Relaxed structures from a DFT study of these cases:
- tricarbonyl(trimethylenemethane)ruthenium adsorbed on a full inhibitor layer of butanoic acid (bound by nPrCOOH + OH* → C4H7O2* + H2O; 3.4 per nm²) on amorphous SiO2 with 4.1 OH per nm²
- the reaction O-H* + Ru(tmm)(CO)3 → O-Ru(CO)3(tmm·H)* (Ru(tmm)(CO)3 = tricarbonyl(trimethylenemethane)ruthenium) at a full inhibitor layer of butanoic acid (bound by nPrCOOH + OH* → C4H7O2* + H2O; 3.4 per nm²) on amorphous SiO2 with 4.1 OH per nm²
- the reaction Ru(tmm)(CO)3 → Ru(tmm)(CO)2* + CO (Ru(tmm)(CO)3 = tricarbonyl(trimethylenemethane)ruthenium) at a full inhibitor layer of butanoic acid (bound by nPrCOOH + OH* → C4H7O2* + H2O; 3.4 per nm²) on amorphous SiO2 with 4.1 OH per nm²
- the reaction [C4H7O2]* + Ru(tmm)(CO)3 → [C4H7O2]Ru(tmm)(CO)2* + CO (Ru(tmm)(CO)3 = tricarbonyl(trimethylenemethane)ruthenium) at a full inhibitor layer of butanoic acid (bound by nPrCOOH + OH* → C4H7O2* + H2O; 3.4 per nm²) on amorphous SiO2 with 4.1 OH per nm²
- tricarbonyl(trimethylenemethane)ruthenium adsorbed on a full inhibitor layer of butanoic acid (bound by nPrCOOH + OH* → C4H7O2* + H2O; 3.4 per nm²), less one molecule per cell, on amorphous SiO2 with 4.1 OH per nm²
- the reaction O-H* + Ru(tmm)(CO)3 → O-Ru(CO)3(tmm·H)* (Ru(tmm)(CO)3 = tricarbonyl(trimethylenemethane)ruthenium) at a full inhibitor layer of butanoic acid (bound by nPrCOOH + OH* → C4H7O2* + H2O; 3.4 per nm²), less one molecule per cell, on amorphous SiO2 with 4.1 OH per nm²
- the reaction Ru(tmm)(CO)3 → Ru(tmm)(CO)2* + CO (Ru(tmm)(CO)3 = tricarbonyl(trimethylenemethane)ruthenium) at a full inhibitor layer of butanoic acid (bound by nPrCOOH + OH* → C4H7O2* + H2O; 3.4 per nm²), less one molecule per cell, on amorphous SiO2 with 4.1 OH per nm²
- the reaction [C4H7O2]* + Ru(tmm)(CO)3 → [C4H7O2]Ru(tmm)(CO)2* + CO (Ru(tmm)(CO)3 = tricarbonyl(trimethylenemethane)ruthenium) at a full inhibitor layer of butanoic acid (bound by nPrCOOH + OH* → C4H7O2* + H2O; 3.4 per nm²), less one molecule per cell, on amorphous SiO2 with 4.1 OH per nm²

They can include metastable forms and reference structures, such as a clean host or a free molecule. Learned potentials proposed many of the starting structures, and made any amorphous part.

A slab (C26H48O67RuSi29), relaxed in r2SCAN+rVV10 with the first 34 atoms held:
171
Lattice="12.0481 0 0 -0.1842 12.0409 0 0 0 32.5" pbc="T T F"
H 6.495 8.504 6
H 1.397 2.37 6.221
H 5.891 4.253 6.189
H 11.44 11.547 6.236
O 0.269 11.591 6.618
O 0.771 2.226 6.933
O 8.161 3.645 7.092
H 10.633 4.226 7.212
Si 6.606 3.958 7.436
Si 6.571 8.685 7.449
Si 0.771 0.764 7.654
O 7.192 10.182 7.744
H 2.94 4.14 7.884
Si 9.444 3.98 8.027
O 5.941 2.668 8.148
O 7.549 7.546 8.092
O 5.076 8.57 8.086
O 2.237 0.405 8.21
O 6.488 5.182 8.481
O 9.145 0.083 8.704
O 11.695 0.874 8.784
O 9.067 5.368 8.81
O 3.884 10.753 8.875
O 9.703 2.679 8.951
Si 7.654 6.183 8.968
Si 7.948 10.878 9.001
Si 3.326 0.06 9.347
Si 10.2 1.178 9.301
Si 4.285 9.267 9.312
O 8.806 9.659 9.647
O 2.968 8.441 9.835
O 6.863 11.426 10.101
O 5.329 9.28 10.562
O 2.308 11.819 10.685
Si 2.998 4.304 9.332
O 2.98 5.897 9.483
O 4.469 1.167 9.661
Si 5.353 2.523 9.66
O 4.369 3.753 9.983
O 1.789 3.605 10.157
O 7.3 6.462 10.52
Si 2.841 7.032 10.593
O 6.524 2.649 10.787
O 10.328 1.095 10.904
Si 9.204 9.459 11.215
O 1.413 6.815 11.339
O 10.707 9.946 11.474
O 11.732 3.278 11.571
O 4.129 7.04 11.593
O 9.041 3.171 11.745
Si 1.3 3.326 11.678
Si 7.117 11.48 11.706
O 8.986 7.954 11.755
Si 10.451 2.363 11.919
Si 4.963 8.409 11.924
Si 7.596 2.466 11.984
Si 7.638 7.074 11.972
Si 1.987 0.308 12.118
O 7.894 0.881 12.077
O 8.214 10.383 12.085
O 1.976 1.94 12.218
O 0.28 11.873 12.242
O 6.395 7.977 12.529
O 1.705 4.582 12.659
Si 11.459 10.623 12.735
O 5.88 11.233 12.727
Si 1.181 6.122 12.793
O 3.96 9.254 12.874
O 7.885 5.908 13.053
O 0.417 9.446 13.22
O 2.731 11.615 13.227
O 10.737 1.802 13.402
O 11.712 6.099 13.394
O 7.103 2.858 13.485
O 1.912 7.186 13.801
O 10.352 11.209 13.791
Si 3.348 10.306 13.942
Si 1.139 8.531 14.334
Si 10.256 0.648 14.412
Si 5.911 11.355 14.361
O 9.296 4.215 14.474
Si 8.55 5.634 14.494
O 6.161 0.847 14.795
O 8.726 0.992 14.786
Si 7.374 1.91 14.784
H 1.897 2.474 14.834
O 9.617 6.835 14.809
Si 11.205 6.61 14.864
O 2.315 9.492 14.936
O 7.179 10.443 14.902
O 4.532 10.761 14.925
H 9.856 3.928 15.238
O 0.735 11.87 15.165
O -0.076 7.992 15.266
H 3.429 3.059 15.471
H 9.309 9.427 15.481
O 7.323 5.722 15.625
C 2.411 2.777 15.749
O 11.068 0.801 15.847
C 0.341 0.532 15.962
H 1.915 3.674 16.13
O 11.648 5.589 16.052
O 7.299 2.758 16.163
C 7.678 10.608 16.162
H 2.978 0.801 16.382
C 8.926 9.828 16.417
O 10.819 3.569 16.509
H 5.26 4.143 16.718
H 5.41 9.265 16.745
C 2.418 1.652 16.774
H 4.769 5.822 16.757
H 9.665 10.514 16.84
C 11.367 4.582 16.884
C 7.674 5.496 16.908
O 2.201 6.174 16.899
C 2.308 7.313 17.038
H 7.86 8.068 17.037
O 7.115 11.307 16.969
C 1.008 1.182 17.137
O 8.838 5.41 17.239
Ru 2.635 9.126 17.346
C 7.077 2.178 17.418
C 5.173 5.013 17.368
H 9.566 8.06 17.419
C 8.674 8.69 17.42
H 4.341 11.473 17.361
H 8.967 1.295 17.503
H 0.377 1.995 17.493
C 4.847 8.82 17.554
H 2.936 1.968 17.683
C 0.871 9.654 17.735
O 5.964 1.985 17.804
H 5.114 7.811 17.836
H 1.051 0.424 17.928
C 6.551 5.388 17.891
C 8.356 1.938 18.145
O 11.859 9.941 18.093
C 3.793 10.94 18.126
H 8.893 2.892 18.16
H 3.273 4.358 18.179
H 0.885 4.55 18.263
C 11.865 4.807 18.277
H 6.522 6.35 18.419
C 4.249 4.688 18.533
H 11.83 5.879 18.487
C 4.244 9.659 18.534
H 6.89 4.671 18.645
C 8.365 9.152 18.836
H 3.243 11.544 18.837
H 7.445 9.736 18.877
H 11.13 2.945 19.061
H 4.673 3.886 19.141
H 4.093 5.558 19.177
H 9.177 9.772 19.223
C 11.136 4.001 19.341
H 10.093 4.324 19.364
C 3.297 8.95 19.368
H 7.538 0.467 19.462
C 8.184 1.345 19.534
H 8.254 8.291 19.499
H 3.533 7.936 19.671
H 9.161 0.99 19.875
H 2.712 9.519 20.081
H 6.62 2.664 20.251
C 7.619 2.337 20.544
H 8.257 3.221 20.626
H 0.766 3.838 20.707
C 11.775 4.178 20.711
H 11.772 5.227 21.015
H 7.543 1.889 21.536
H 11.239 3.609 21.471

A slab (C27H48O68RuSi29), relaxed in r2SCAN+rVV10 with the first 34 atoms held:
173
Lattice="12.0481 0 0 -0.1842 12.0409 0 0 0 32.5" pbc="T T F"
H 6.495 8.504 6
H 1.397 2.37 6.221
H 5.891 4.253 6.189
H 11.44 11.547 6.236
O 0.269 11.591 6.618
O 0.771 2.226 6.933
O 8.161 3.645 7.092
H 10.633 4.226 7.212
Si 6.606 3.958 7.436
Si 6.571 8.685 7.449
Si 0.771 0.764 7.654
O 7.192 10.182 7.744
H 2.94 4.14 7.884
Si 9.444 3.98 8.027
O 5.941 2.668 8.148
O 7.549 7.546 8.092
O 5.076 8.57 8.086
O 2.237 0.405 8.21
O 6.488 5.182 8.481
O 9.145 0.083 8.704
O 11.695 0.874 8.784
O 9.067 5.368 8.81
O 3.884 10.753 8.875
O 9.703 2.679 8.951
Si 7.654 6.183 8.968
Si 7.948 10.878 9.001
Si 3.326 0.06 9.347
Si 10.2 1.178 9.301
Si 4.285 9.267 9.312
O 8.806 9.659 9.647
O 2.968 8.441 9.835
O 6.863 11.426 10.101
O 5.329 9.28 10.562
O 2.308 11.819 10.685
Si 3.013 4.289 9.329
O 3.005 5.886 9.459
O 4.469 1.164 9.655
Si 5.359 2.512 9.658
O 4.385 3.747 9.99
O 1.808 3.577 10.148
O 7.324 6.435 10.531
Si 2.848 7.02 10.564
O 6.542 2.612 10.768
O 10.343 1.108 10.903
Si 9.176 9.472 11.225
O 1.403 6.789 11.272
O 10.649 10.011 11.523
O 11.737 3.29 11.554
O 4.13 7.033 11.569
Si 1.307 3.303 11.667
O 9.007 7.954 11.747
Si 7.094 11.493 11.712
O 9.036 3.183 11.755
Si 10.453 2.381 11.911
Si 4.976 8.393 11.917
Si 7.604 2.44 11.975
Si 7.676 7.058 11.974
Si 1.982 0.276 12.132
O 7.955 0.865 12.064
O 8.129 10.335 12.092
O 1.956 1.914 12.227
O 0.286 11.819 12.289
O 6.405 7.927 12.521
O 1.728 4.573 12.626
Si 1.182 6.108 12.73
O 5.838 11.353 12.73
Si 11.396 10.636 12.816
O 4.016 9.233 12.903
O 7.99 5.93 13.082
O 2.733 11.572 13.223
O 11.717 6.076 13.338
O 10.732 1.84 13.399
O 7.041 2.82 13.446
O 0.216 9.386 13.369
O 1.907 7.186 13.718
H 4.143 6.088 13.814
O 10.301 11.28 13.859
Si 3.345 10.27 13.966
H 5.61 5.176 14.059
Si 1.125 8.486 14.358
Si 5.876 11.394 14.376
Si 10.23 0.738 14.451
H 3.674 3.756 14.612
O 9.194 4.117 14.589
C 4.761 5.626 14.58
Si 8.563 5.597 14.55
O 8.712 1.106 14.849
Si 7.33 1.97 14.815
O 7.14 10.431 14.8
O 6.165 0.855 14.909
Si 11.329 6.453 14.879
H 5.574 7.605 14.915
O 2.292 9.451 14.895
O 4.516 10.767 14.943
O 9.742 6.649 14.97
O 0.69 11.944 15.185
C 3.966 4.549 15.305
H 9.35 9.376 15.307
O 0.053 7.801 15.381
H 9.616 3.948 15.466
C 5.256 6.738 15.512
H 3.05 4.969 15.733
O 7.435 5.745 15.706
H 3.06 1.262 15.842
O 11.902 5.252 15.846
H 8.11 8.286 15.831
O 11.055 0.936 15.873
C 0.276 0.491 16.053
O 7.132 2.97 16.065
H 4.544 4.099 16.114
C 8.639 9.197 16.119
C 7.61 10.277 16.071
H 4.473 7.084 16.189
C 6.452 6.393 16.336
C 3.264 1.201 16.913
C 11.477 4.584 16.939
H 4.268 0.794 17.034
O 10.386 4.058 16.982
H 11.101 10.165 16.987
O 7.193 10.927 16.993
H 3.267 2.218 17.32
H 2.146 11.336 17.275
C 0.809 0.795 17.417
C 6.849 2.834 17.406
O 6.628 6.678 17.506
H 9.844 8.062 17.454
C 9.328 9.024 17.459
C 2.24 0.325 17.624
H 7.852 0.984 17.59
H 0.71 1.875 17.566
H 1.346 4.066 17.578
C 10.319 10.14 17.752
H 9.82 11.112 17.77
O 5.96 3.487 17.875
O 4.258 10.108 17.886
C 0.454 4.531 18.02
H 0.112 0.344 18.131
C 7.777 1.925 18.144
H 8.766 2.396 18.073
H 3.789 5.387 18.148
H 0.771 5.559 18.224
H 8.574 8.971 18.245
C 4.751 9.133 18.254
H 2.679 6.83 18.473
H 2.454 0.308 18.696
C 3.573 6.274 18.735
H 10.802 9.992 18.72
H 11.54 2.895 19.028
Ru 5.368 7.571 19.09
H 6.031 11.924 19.191
H 5.248 1.359 19.281
C 0.018 3.816 19.29
C 8.555 5.254 19.28
O 9.234 6.153 19.339
C 7.371 1.672 19.59
C 6.103 0.836 19.711
H 1.93 2.869 19.686
H 11.339 4.436 19.817
H 5.556 4.804 19.776
C 6.748 8.433 20.036
H 8.199 1.157 20.085
H 7.246 2.633 20.096
C 4.049 6.333 20.081
C 1.207 3.514 20.192
C 5.287 5.686 20.345
H 1.732 4.428 20.476
H 3.036 8.226 20.461
C 3.922 7.642 20.681
O 7.503 8.972 20.72
H 5.876 0.626 20.757
H 0.888 3.009 21.105
H 5.732 5.797 21.326
H 4.339 7.795 21.67

A slab (C26H48O67RuSi29), relaxed in r2SCAN+rVV10 with the first 34 atoms held:
171
Lattice="12.0481 0 0 -0.1842 12.0409 0 0 0 32.5" pbc="T T F"
H 6.495 8.504 6
H 1.397 2.37 6.221
H 5.891 4.253 6.189
H 11.44 11.547 6.236
O 0.269 11.591 6.618
O 0.771 2.226 6.933
O 8.161 3.645 7.092
H 10.633 4.226 7.212
Si 6.606 3.958 7.436
Si 6.571 8.685 7.449
Si 0.771 0.764 7.654
O 7.192 10.182 7.744
H 2.94 4.14 7.884
Si 9.444 3.98 8.027
O 5.941 2.668 8.148
O 7.549 7.546 8.092
O 5.076 8.57 8.086
O 2.237 0.405 8.21
O 6.488 5.182 8.481
O 9.145 0.083 8.704
O 11.695 0.874 8.784
O 9.067 5.368 8.81
O 3.884 10.753 8.875
O 9.703 2.679 8.951
Si 7.654 6.183 8.968
Si 7.948 10.878 9.001
Si 3.326 0.06 9.347
Si 10.2 1.178 9.301
Si 4.285 9.267 9.312
O 8.806 9.659 9.647
O 2.968 8.441 9.835
O 6.863 11.426 10.101
O 5.329 9.28 10.562
O 2.308 11.819 10.685
Si 3.015 4.291 9.329
O 3.012 5.888 9.456
O 4.469 1.164 9.655
Si 5.359 2.512 9.657
O 4.384 3.746 9.99
O 1.808 3.583 10.149
O 7.324 6.436 10.531
Si 2.851 7.02 10.563
O 6.544 2.613 10.763
O 10.346 1.111 10.903
Si 9.177 9.473 11.225
O 1.406 6.785 11.269
O 10.65 10.015 11.525
O 11.738 3.294 11.555
O 4.131 7.033 11.571
Si 1.309 3.306 11.668
O 9.007 7.955 11.746
Si 7.096 11.492 11.712
O 9.036 3.184 11.753
Si 10.454 2.384 11.91
Si 4.975 8.395 11.918
Si 7.604 2.44 11.97
Si 7.674 7.061 11.974
Si 1.985 0.277 12.133
O 7.956 0.866 12.06
O 8.133 10.337 12.092
O 1.957 1.915 12.224
O 0.291 11.818 12.296
O 6.405 7.932 12.52
O 1.733 4.572 12.629
Si 1.188 6.108 12.728
O 5.843 11.35 12.731
Si 11.396 10.637 12.819
O 4.014 9.235 12.902
O 7.984 5.934 13.085
O 2.736 11.577 13.225
O 11.723 6.076 13.335
O 10.733 1.845 13.398
O 7.033 2.817 13.439
O 0.211 9.384 13.373
O 1.911 7.189 13.715
H 4.127 6.091 13.871
O 10.312 11.285 13.868
Si 3.346 10.272 13.967
H 5.612 5.199 14.077
Si 1.126 8.487 14.359
Si 5.881 11.385 14.378
Si 10.231 0.744 14.452
O 9.192 4.123 14.577
C 4.773 5.638 14.621
Si 8.563 5.603 14.552
H 3.697 3.76 14.685
O 8.708 1.105 14.84
Si 7.326 1.967 14.804
O 7.15 10.428 14.799
O 6.167 0.848 14.91
Si 11.331 6.452 14.874
H 5.576 7.624 14.938
O 2.288 9.458 14.893
O 4.52 10.762 14.944
O 9.745 6.658 14.959
O 0.705 12.012 15.224
H 9.37 9.423 15.342
H 9.628 3.935 15.444
C 4.012 4.552 15.368
O 0.059 7.795 15.382
C 5.272 6.755 15.541
O 7.448 5.76 15.718
H 3.113 4.965 15.838
O 11.872 5.239 15.841
H 8.168 8.279 15.838
O 11.037 0.963 15.88
H 3.06 1.316 15.872
O 7.121 2.98 16.046
C 0.27 0.564 16.075
C 8.652 9.21 16.14
C 7.575 10.242 16.082
H 4.625 4.102 16.151
H 4.493 7.097 16.225
C 6.481 6.426 16.355
C 3.248 1.301 16.948
O 10.383 3.998 16.958
C 11.417 4.627 16.958
O 7.086 10.834 17.009
H 4.248 0.894 17.101
H 11.086 10.233 17.063
H 3.247 2.334 17.31
C 0.781 0.921 17.435
C 6.959 2.855 17.403
H 2.116 11.459 17.379
H 7.707 0.879 17.469
H 0.673 2.007 17.546
O 6.678 6.741 17.514
H 9.862 8.111 17.505
C 9.32 9.061 17.494
C 2.21 0.462 17.682
H 1.261 4.377 17.826
O 4.021 9.981 17.793
C 10.274 10.206 17.798
H 9.753 11.166 17.769
H 8.848 2.134 17.903
C 7.81 1.805 18.044
O 6.214 3.611 17.96
C 0.283 4.778 18.127
H 0.075 0.49 18.153
C 4.594 9.062 18.19
H 4.043 5.218 18.261
H 0.465 5.851 18.256
H 8.551 8.992 18.264
H 2.763 6.522 18.548
H 2.408 0.491 18.756
C 3.723 6.095 18.815
H 10.721 10.098 18.787
Ru 5.364 7.604 19.082
H 5.883 11.996 19.149
H 11.585 3.09 19.222
H 5.321 1.546 19.358
C 11.829 4.139 19.411
C 7.484 1.554 19.51
C 6.124 0.893 19.704
H 10.89 4.617 19.703
H 8.265 0.908 19.921
H 5.877 4.918 19.898
C 6.649 8.658 19.964
H 7.529 2.5 20.057
C 4.202 6.271 20.149
H 1.745 3.757 20.251
C 5.51 5.788 20.428
H 2.985 8.057 20.45
C 0.81 4.252 20.526
O 7.34 9.319 20.609
H 1.051 5.295 20.74
C 3.933 7.586 20.687
H 5.946 0.672 20.757
H 0.443 3.796 21.445
H 5.946 6.002 21.396
H 4.339 7.836 21.661

A slab (C23H42O67RuSi29), relaxed in r2SCAN+rVV10 with the first 34 atoms held:
162
Lattice="12.0481 0 0 -0.1842 12.0409 0 0 0 30" pbc="T T F"
H 6.495 8.504 6
H 1.397 2.37 6.221
H 5.891 4.253 6.189
H 11.44 11.547 6.236
O 0.269 11.591 6.618
O 0.771 2.226 6.933
O 8.161 3.645 7.092
H 10.633 4.226 7.212
Si 6.606 3.958 7.436
Si 6.571 8.685 7.449
Si 0.771 0.764 7.654
O 7.192 10.182 7.744
H 2.94 4.14 7.884
Si 9.444 3.98 8.027
O 5.941 2.668 8.148
O 7.549 7.546 8.092
O 5.076 8.57 8.086
O 2.237 0.405 8.21
O 6.488 5.182 8.481
O 9.145 0.083 8.704
O 11.695 0.874 8.784
O 9.067 5.368 8.81
O 3.884 10.753 8.875
O 9.703 2.679 8.951
Si 7.654 6.183 8.968
Si 7.948 10.878 9.001
Si 3.326 0.06 9.346
Si 10.2 1.178 9.301
Si 4.285 9.267 9.312
O 8.806 9.659 9.647
O 2.968 8.441 9.835
O 6.863 11.426 10.101
O 5.329 9.28 10.562
O 2.308 11.819 10.685
Si 3.017 4.295 9.33
O 3.023 5.892 9.459
O 4.469 1.163 9.656
Si 5.361 2.511 9.66
O 4.382 3.743 9.99
O 1.804 3.601 10.155
O 7.314 6.454 10.518
Si 2.856 7.021 10.569
O 6.541 2.61 10.771
O 10.34 1.112 10.905
Si 9.186 9.487 11.221
O 1.403 6.782 11.264
O 10.655 10.043 11.513
O 11.732 3.29 11.554
O 4.129 7.032 11.586
Si 1.302 3.313 11.67
O 9.022 7.968 11.732
Si 7.096 11.494 11.714
O 9.026 3.187 11.769
Si 10.443 2.386 11.911
Si 4.987 8.389 11.921
Si 7.59 2.444 11.992
Si 7.692 7.069 11.953
Si 1.988 0.286 12.13
O 7.948 0.869 12.073
O 8.135 10.34 12.091
O 1.962 1.924 12.22
O 0.289 11.845 12.313
O 6.418 7.92 12.522
O 1.707 4.578 12.644
Si 1.17 6.118 12.726
O 5.849 11.333 12.741
Si 11.383 10.664 12.819
O 4.021 9.241 12.893
O 8.079 5.906 12.999
O 2.739 11.586 13.225
O 11.701 6.094 13.34
O 10.71 1.871 13.413
O 0.194 9.405 13.369
O 7.02 2.828 13.455
O 1.89 7.205 13.707
O 10.272 11.314 13.838
Si 3.354 10.274 13.955
Si 1.114 8.509 14.348
Si 5.883 11.395 14.386
Si 10.191 0.762 14.453
Si 8.506 5.692 14.531
O 8.977 4.177 14.79
O 7.187 10.489 14.842
O 6.148 0.858 14.9
O 8.691 1.15 14.877
Si 7.292 2.007 14.855
Si 11.327 6.477 14.881
O 2.289 9.464 14.88
O 4.52 10.758 14.946
H 2.621 1.754 15.027
O 9.736 6.662 15
O 0.653 11.835 15.239
H 3.131 5.671 15.342
H 4.931 7.421 15.25
O 7.181 6.242 15.36
O 0.048 7.824 15.382
H 4.714 4.926 15.536
H 9.539 4.06 15.603
H 9.504 9.933 15.699
O 11.901 5.274 15.845
H 8.565 8.486 15.788
O 11.056 0.942 15.857
C 0.289 0.54 16.015
C 2.898 2.143 16.008
H 3.982 2.272 16.015
C 4.001 5.617 15.996
H 2.447 3.135 16.112
C 7.454 10.206 16.145
O 6.976 2.846 16.185
C 4.616 6.995 16.207
C 8.73 9.44 16.296
H 7.469 3.627 16.471
H 3.877 7.684 16.625
C 6.93 6.082 16.677
H 3.691 5.182 16.947
H 2.866 0.208 16.953
O 10.428 4.023 16.974
C 11.474 4.632 16.952
O 6.704 10.515 17.036
C 2.451 1.206 17.123
C 0.935 1.106 17.244
C 5.812 6.951 17.162
H 6.221 7.961 17.288
O 7.567 5.302 17.352
H 0.473 2.072 17.452
H 5.733 1.538 17.671
C 9.166 9.242 17.738
H 1.312 4.218 17.762
H 9.938 8.467 17.761
H 10.585 10.87 17.818
H 0.649 0.453 18.078
H 2.849 1.549 18.082
C 0.386 4.707 18.095
H 5.525 6.586 18.148
H 0.668 5.757 18.227
H 8.322 8.868 18.324
H 8.953 11.319 18.329
C 9.701 10.525 18.361
H 4.925 11.994 18.368
C 5.688 0.856 18.51
H 7.502 2.79 18.857
H 11.479 3.108 19.161
O 4.307 4.502 19.338
C 6.791 0.815 19.416
C 11.909 4.088 19.382
H 9.986 10.374 19.404
C 7.425 2.073 19.664
C 4.684 3.512 19.78
H 11.083 4.697 19.758
H 1.748 3.292 20.082
H 8.185 2.129 20.434
C 0.955 3.958 20.431
Ru 5.34 1.867 20.478
H 5.837 11.125 20.467
C 6.589 0 20.573
H 1.414 4.923 20.656
C 3.649 1.047 20.808
O 2.638 0.526 20.957
H 7.332 0.016 21.361
H 0.562 3.547 21.361
C 5.7 2.485 22.256
O 5.954 2.832 23.317

A slab (C23H42O67RuSi29), relaxed in r2SCAN+rVV10 with the first 34 atoms held:
162
Lattice="12.0481 0 0 -0.1842 12.0409 0 0 0 30" pbc="T T F"
H 6.495 8.504 6
H 1.397 2.37 6.221
H 5.891 4.253 6.189
H 11.44 11.547 6.236
O 0.269 11.591 6.618
O 0.771 2.226 6.933
O 8.161 3.645 7.092
H 10.633 4.226 7.212
Si 6.606 3.958 7.436
Si 6.571 8.685 7.449
Si 0.771 0.764 7.654
O 7.192 10.182 7.744
H 2.94 4.14 7.884
Si 9.444 3.98 8.027
O 5.941 2.668 8.148
O 7.549 7.546 8.092
O 5.076 8.57 8.086
O 2.237 0.405 8.21
O 6.488 5.182 8.481
O 9.145 0.083 8.704
O 11.695 0.874 8.784
O 9.067 5.368 8.81
O 3.884 10.753 8.875
O 9.703 2.679 8.951
Si 7.654 6.183 8.968
Si 7.948 10.878 9.001
Si 3.326 0.06 9.346
Si 10.2 1.178 9.301
Si 4.285 9.267 9.312
O 8.806 9.659 9.647
O 2.968 8.441 9.835
O 6.863 11.426 10.101
O 5.329 9.28 10.562
O 2.308 11.819 10.685
Si 3.011 4.295 9.332
O 3.007 5.891 9.475
O 4.469 1.164 9.657
Si 5.359 2.514 9.659
O 4.38 3.746 9.988
O 1.802 3.594 10.157
O 7.311 6.459 10.516
Si 2.854 7.026 10.581
O 6.54 2.62 10.771
O 10.346 1.108 10.903
Si 9.187 9.487 11.22
O 1.412 6.796 11.3
O 10.664 10.026 11.503
O 11.736 3.289 11.567
O 4.132 7.04 11.592
Si 1.306 3.31 11.675
O 9.022 7.968 11.734
Si 7.098 11.498 11.713
O 9.035 3.184 11.759
Si 10.449 2.379 11.912
Si 4.992 8.395 11.927
Si 7.597 2.449 11.984
Si 7.692 7.07 11.952
Si 1.993 0.286 12.132
O 7.952 0.874 12.057
O 8.143 10.347 12.093
O 1.966 1.922 12.226
O 0.295 11.838 12.305
O 6.423 7.923 12.525
O 1.719 4.572 12.65
O 5.851 11.35 12.743
Si 1.189 6.112 12.755
Si 11.407 10.641 12.801
O 4.035 9.247 12.91
O 8.077 5.901 12.989
O 2.746 11.587 13.224
O 0.245 9.392 13.332
O 10.72 1.837 13.402
O 11.721 6.085 13.372
O 7.037 2.828 13.453
O 1.912 7.184 13.754
O 10.304 11.265 13.843
Si 3.36 10.283 13.965
Si 10.204 0.719 14.434
Si 1.133 8.506 14.352
Si 5.878 11.424 14.387
Si 8.548 5.625 14.496
O 9.096 4.123 14.65
O 8.688 1.087 14.823
Si 7.323 1.989 14.838
O 7.149 10.483 14.844
O 6.13 0.892 14.899
Si 11.324 6.494 14.901
O 2.299 9.471 14.894
O 9.729 6.643 14.993
O 4.52 10.782 14.96
H 2.568 2.01 15.328
O 0.712 11.947 15.251
H 9.697 3.953 15.424
O 7.194 6.021 15.372
H 4.655 6.291 15.416
O 0.031 7.86 15.373
H 9.335 9.4 15.418
O 11.03 0.913 15.85
O 11.889 5.339 15.927
H 8.062 8.325 15.886
C 0.271 0.572 16.042
C 7.574 10.32 16.127
O 7.103 2.843 16.185
C 8.593 9.227 16.204
C 2.836 2.27 16.355
H 3.923 2.353 16.399
H 4.553 4.873 16.444
H 7.78 3.445 16.511
C 4.57 5.967 16.456
H 2.413 6.15 16.513
H 2.413 3.257 16.572
C 7.082 5.875 16.707
O 10.504 3.824 16.808
C 11.387 4.636 16.963
H 3.267 7.598 17.05
O 7.129 10.959 17.044
H 2.774 0.253 17.104
C 3.284 6.505 17.067
H 11.095 10.069 17.123
C 5.802 6.439 17.237
H 5.873 7.533 17.176
C 0.812 1.097 17.338
C 2.329 1.224 17.34
O 7.946 5.332 17.362
H 5.777 1.189 17.626
H 0.314 2.045 17.55
H 9.706 8.061 17.6
C 9.24 9.05 17.567
H 9.838 11.121 17.793
C 10.281 10.125 17.852
H 0.465 0.403 18.114
H 3.177 6.186 18.107
O 9.347 1.503 18.226
H 1.042 4.6 18.187
C -0.005 4.921 18.273
H 5.734 6.171 18.292
H 8.466 9.063 18.339
H 2.652 1.479 18.352
H 0.048 6.01 18.384
H 6.179 3.454 18.493
C 5.454 0.898 18.617
H 4.831 11.953 18.706
H 10.711 10.007 18.849
C 8.473 1.441 18.962
H 11.339 3.18 19.312
C 5.863 3.115 19.471
C 11.349 4.263 19.456
H 10.3 4.572 19.466
C 5.103 1.906 19.568
Ru 7.002 1.31 20.171
H 5.739 3.873 20.236
C 7.14 11.517 20.592
H 1.02 4.289 20.782
C -0.023 4.617 20.772
O 7.299 10.403 20.802
C 4.883 1.433 20.901
H -0.032 5.696 20.943
H 4.411 0.468 21.041
H 11.517 4.144 21.612
C 7.877 2.109 21.673
H 4.732 2.156 21.694
O 8.389 2.615 22.565
